Relaxed structures from a DFT study of gaseous ZnFCl; name: chlorofluorozinc

They can include metastable forms and fragments. An ion may have rearranged or come apart. Learned potentials proposed many of the starting structures.

The neutral form of ZnFCl (1 Cl, 1 F and 1 Zn atoms, singlet), relaxed in ωB97X-D3(BJ):
3
pbc="F F F"
Zn -0.087 0.031 0.059
F -1.504 0.495 0.966
Cl 1.591 -0.526 -1.025

The cation of ZnFCl (1 Cl, 1 F and 1 Zn atoms, charge +1, doublet), relaxed in ωB97X-D3(BJ):
3
pbc="F F F"
Zn 0.176 0.03 0.04
F 1.822 0.33 0.387
Cl -1.998 -0.361 -0.427

The anion of ZnFCl (1 Cl, 1 F and 1 Zn atoms, charge -1, doublet), relaxed in ωB97X-D3(BJ):
3
pbc="F F F"
Zn -0.225 0.567 -0.395
F -1.339 0.267 1.08
Cl 1.564 -0.834 -0.685
